Relaxed point defects in Ti10Mg7N18 (C2)

Each is one defect in a periodic cell, named by the atoms that it adds and removes. Nearby atoms may have rearranged, and its site needn't be the most stable one. Unless it was free, the lattice is the bulk crystal's, which may come from another functional.

One interstitial Cu atom (CuMg14N36Ti20), relaxed in r2SCAN with the lattice free:
71
Lattice="0.0012 9.0251 0.0072 -7.8164 22.5617 0.0031 4.2719 -22.5543 9.9038" pbc="T T T"
Mg -2.613 10.527 0.015
Mg -2.608 13.529 0.035
Mg -5.204 21.037 0.024
Cu -0.093 3.146 0.191
N -1.735 6.016 1.333
N -1.688 9.022 1.259
N -4.346 16.53 1.289
N -4.357 19.527 1.345
N -6.988 21.095 1.3
N -6.964 23.944 1.281
N -6.91 27.107 1.338
N -1.811 12.011 1.409
N -4.361 13.525 1.363
Ti -3.515 9.013 2.435
Ti -6.127 16.569 2.393
Ti -0.898 1.526 2.502
Ti -0.916 4.469 2.523
Ti -0.888 7.453 2.474
Ti -3.524 15.026 2.476
Ti -6.064 19.512 2.467
Ti -6.06 22.552 2.512
Ti -3.452 12.061 2.561
N 0.043 2.99 3.503
N -0.038 -3.017 3.618
N -2.656 4.542 3.569
N -2.605 7.551 3.647
N -2.612 10.397 3.636
N -5.229 12.021 3.644
N -5.229 15.019 3.605
N -5.233 18.036 3.584
N -0.081 0.002 3.69
Mg 0.793 -4.55 4.92
Mg 0.817 1.519 4.934
Mg -4.382 16.528 4.935
Mg 0.846 -1.524 4.971
Ti -1.772 0.064 4.954
Mg -1.77 5.951 4.955
Mg -4.356 10.552 4.967
Mg -4.331 13.506 4.983
N 1.695 -6.043 6.249
N -0.937 -1.467 6.248
N -3.458 9.03 6.204
N 1.695 -9.042 6.322
N 1.685 -3.041 6.292
N -0.927 1.374 6.263
N -0.882 4.541 6.335
N -3.504 6.01 6.284
N -3.585 12.019 6.398
Ti -0.095 -5.993 7.331
Ti 2.523 -13.528 7.386
Ti 2.516 -7.531 7.433
Ti -0.011 -3.032 7.426
Ti -2.646 1.531 7.395
Ti -2.631 4.457 7.395
Ti -2.652 7.444 7.434
Ti 2.598 -10.479 7.517
Ti -0.021 -0.019 7.463
N 0.82 -4.519 8.536
N -1.735 2.984 8.479
N 3.391 -18.046 8.574
N 3.444 -15.012 8.595
N 3.431 -12.166 8.599
N 0.802 -10.538 8.606
N 0.82 -7.54 8.558
N -1.806 -3.006 8.565
N -1.853 -0.003 8.642
Mg 1.664 -6.025 9.88
Mg -0.947 -4.525 9.86
Ti -3.535 0.059 9.899
Mg -0.935 1.518 9.878
Mg -3.543 5.994 9.903
